Relaxed surfaces of OsIr2Zn2Ni15 (R-3m)

Miller indices refer to the conventional cell with roughly a = 5.0 Å, c = 30.9 Å. A slab's termination, or an adsorbate's site, needn't be the most stable one. Unless it was free, the lattice is the bulk crystal's, which may come from another functional.

A (0001) slab (2 Ir, 15 Ni, 1 Os and 2 Zn atoms, net moment 12.1 μB), relaxed in r2SCAN:
20
Lattice="5.049 0 0 -2.5245 4.3726 0 0 0 22.5897" pbc="T T F"
Ir 0 0 7.219
Ni -1.25 2.194 7.214
Ni 1.25 2.194 7.214
Ni 0 4.358 7.214
Ni 0 1.46 9.247
Zn 2.524 1.458 9.249
Ni -1.26 3.643 9.247
Ni 1.26 3.643 9.247
Ni 1.262 0.729 11.295
Ni 3.787 0.729 11.295
Os 0 2.915 11.295
Ni 2.524 2.915 11.295
Zn 0 0 13.341
Ni -1.26 2.187 13.342
Ni 1.26 2.187 13.342
Ni 0 4.37 13.342
Ni 0 1.472 15.376
Ir 2.524 1.458 15.371
Ni -1.25 3.636 15.376
Ni 1.25 3.636 15.376

A (10-11) slab (6 Ir, 45 Ni, 3 Os and 6 Zn atoms, net moment 39.5 μB), relaxed in r2SCAN with the first 24 atoms held:
60
Lattice="5.049 0 0 -2.5245 10.3931 0 0 0 26.9382" pbc="T T F"
Ni -1.264 6.431 11.09
Ni 1.264 6.431 11.09
Zn 0 8.572 11.523
Ni 2.524 8.574 11.519
Ni 1.262 0.307 11.958
Ni 3.787 0.307 11.958
Zn 0 2.434 12.393
Ni 2.524 2.432 12.396
Ni 1.264 4.575 12.826
Ni 3.785 4.575 12.826
Ni 0 6.738 13.257
Ir 2.524 6.743 13.254
Ni -1.259 8.881 13.689
Ni 1.259 8.881 13.689
Ni 0 0.613 14.122
Os 2.524 0.613 14.122
Ni 1.265 2.738 14.556
Ni 3.784 2.738 14.556
Ir 0 4.876 14.991
Ni 2.524 4.882 14.988
Ni -1.261 7.044 15.419
Ni 1.261 7.044 15.419
Ni 0 9.187 15.849
Zn 2.524 9.185 15.852
Zn 2.524 8.028 7.252
Ni 0 8.062 7.381
Ni -1.253 10.121 7.718
Ni 1.253 10.121 7.718
Zn 2.524 1.881 7.938
Ni 0 1.857 8.143
Ni 1.241 3.97 8.535
Ni 3.808 3.97 8.535
Ir 0 6.099 8.833
Ni 2.524 6.117 8.938
Ni -1.273 8.252 9.397
Ni 1.273 8.252 9.397
Os 0 0.013 9.796
Ni 2.524 0.024 9.812
Ni 1.277 2.131 10.23
Ni 3.772 2.131 10.23
Ir 2.524 4.275 10.643
Ni 0 4.27 10.68
Ni 1.266 0.91 16.287
Ni 3.783 0.91 16.287
Ni 0 3.036 16.719
Zn 2.524 3.041 16.719
Ni 1.26 5.184 17.141
Ni 3.789 5.184 17.141
Ir 0 7.39 17.607
Ni 2.524 7.367 17.598
Ni -1.265 9.51 18.06
Ni 1.265 9.51 18.06
Os 0 1.223 18.406
Ni 2.524 1.202 18.427
Ni 1.252 3.316 18.859
Ni 3.797 3.316 18.859
Ni 0 5.412 19.271
Ir 2.524 5.417 19.28
Ni -1.279 7.504 19.667
Ni 1.279 7.504 19.667

A (10-14) slab (6 Ir, 45 Ni, 3 Os and 6 Zn atoms, net moment 38.8 μB), relaxed in r2SCAN with the first 24 atoms held:
60
Lattice="5.049 0 0 0 11.8271 0 0 0 25.4128" pbc="T T F"
Ni 1.261 3.213 10.614
Ni 3.788 3.213 10.614
Ni 0 1.061 10.999
Zn 2.524 1.061 10.994
Ni 1.262 10.749 11.369
Ni 3.787 10.749 11.369
Zn 0 8.611 11.743
Ni 2.524 8.611 11.739
Ni 1.264 6.459 12.123
Ni 3.785 6.459 12.123
Ni 0 4.289 12.514
Ir 2.524 4.285 12.518
Ni 1.259 2.136 12.896
Ni 3.79 2.136 12.896
Os 0 0 13.271
Ni 2.524 0 13.271
Ni 1.259 9.691 13.645
Ni 3.79 9.691 13.645
Ni 0 7.538 14.027
Ir 2.524 7.542 14.023
Ni 1.264 5.368 14.418
Ni 3.785 5.368 14.418
Zn 0 3.217 14.799
Ni 2.524 3.216 14.803
Zn 0 10.711 7.236
Ni 2.524 10.679 7.298
Ni 1.248 8.581 7.651
Ni 3.801 8.581 7.651
Zn 2.524 6.429 7.818
Ni 0 6.471 7.998
Ni 1.268 4.286 8.36
Ni 3.781 4.286 8.36
Ir 0 2.168 8.72
Ni 2.524 2.17 8.712
Ni 1.254 0.027 9.069
Ni 3.795 0.027 9.069
Os 2.524 9.697 9.443
Ni 0 9.69 9.51
Ni 1.278 7.536 9.86
Ni 3.771 7.536 9.86
Ir 0 5.398 10.201
Ni 2.524 5.393 10.215
Ni 1.262 1.08 15.167
Ni 3.787 1.08 15.167
Ni 0 10.788 15.533
Zn 2.524 10.767 15.537
Ni 1.257 8.611 15.909
Ni 3.792 8.611 15.909
Ni 2.524 6.393 16.331
Ir 0 6.375 16.41
Ni 1.275 4.264 16.692
Ni 3.774 4.264 16.692
Os 2.524 2.13 17.033
Ni 0 2.14 17.054
Ni 1.251 0.031 17.415
Ni 3.798 0.031 17.415
Ir 0 9.716 17.792
Ni 2.524 9.73 17.794
Ni 1.296 7.632 18.086
Ni 3.753 7.632 18.086

A (10-17) slab (8 Ir, 60 Ni, 4 Os and 8 Zn atoms, net moment 51.8 μB), relaxed in r2SCAN with the first 30 atoms held:
80
Lattice="5.049 0 0 -2.5245 14.4909 0 0 0 27.4205" pbc="T T F"
Ni -1.262 12.952 11.546
Ni 1.262 12.952 11.546
Ni 0 7.472 11.849
Ir 2.524 7.475 11.844
Ni 1.259 1.963 12.176
Ni 3.79 1.963 12.176
Ni 0 10.985 12.464
Zn 2.524 10.986 12.468
Ni 1.264 5.481 12.796
Ni 3.785 5.481 12.796
Os 0 0 13.098
Ni 2.524 0 13.098
Ni -1.261 9.01 13.4
Ni 1.261 9.01 13.4
Zn 0 3.505 13.728
Ni 2.524 3.506 13.732
Ni -1.265 12.528 14.02
Ni 1.265 12.528 14.02
Ni 2.524 7.019 14.347
Ir 0 7.016 14.352
Ni 1.262 1.539 14.651
Ni 3.787 1.539 14.651
Ir 0 10.554 14.949
Ni 2.524 10.551 14.954
Ni 1.265 5.041 15.281
Ni 3.784 5.041 15.281
Zn 0 14.065 15.573
Ni 2.524 14.064 15.569
Ni -1.261 8.56 15.901
Ni 1.261 8.56 15.901
Ni 1.295 2.802 7.348
Ni 3.754 2.802 7.348
Ni 0 11.814 7.64
Zn 2.524 11.829 7.561
Ni 2.524 0.833 8.146
Ir 0 0.858 8.153
Ni -1.276 9.888 8.522
Ni 1.276 9.888 8.522
Ir 0 4.376 8.751
Ni 2.524 4.403 8.755
Ni -1.273 13.383 9.056
Ni 1.273 13.383 9.056
Zn 0 7.857 9.203
Ni 2.524 7.947 9.404
Ni 1.261 2.376 9.708
Ni 3.788 2.376 9.708
Os 0 11.411 9.975
Ni 2.524 11.427 10.036
Ni 1.255 5.953 10.244
Ni 3.794 5.953 10.244
Ni 0 0.406 10.634
Zn 2.524 0.407 10.63
Ni -1.248 9.437 10.929
Ni 1.248 9.437 10.929
Ni 0 3.965 11.246
Ir 2.524 3.967 11.218
Ni 0 3.052 16.218
Os 2.524 3.055 16.187
Ni -1.268 12.089 16.497
Ni 1.268 12.089 16.497
Ni 0 6.587 16.823
Zn 2.524 6.571 16.831
Ni 1.261 1.108 17.159
Ni 3.788 1.108 17.159
Ni 0 10.057 17.474
Ir 2.524 10.059 17.558
Ni 1.242 4.576 17.728
Ni 3.807 4.576 17.728
Ir 2.524 13.622 18.038
Ni 0 13.641 18.059
Ni -1.248 8.094 18.376
Ni 1.248 8.094 18.376
Ni 2.524 2.661 18.63
Zn 0 2.434 18.821
Ni -1.231 11.688 18.868
Ni 1.231 11.688 18.868
Os 0 6.124 19.241
Ni 2.524 6.153 19.281
Ni 1.266 4.202 20.052
Ni 3.783 4.202 20.052
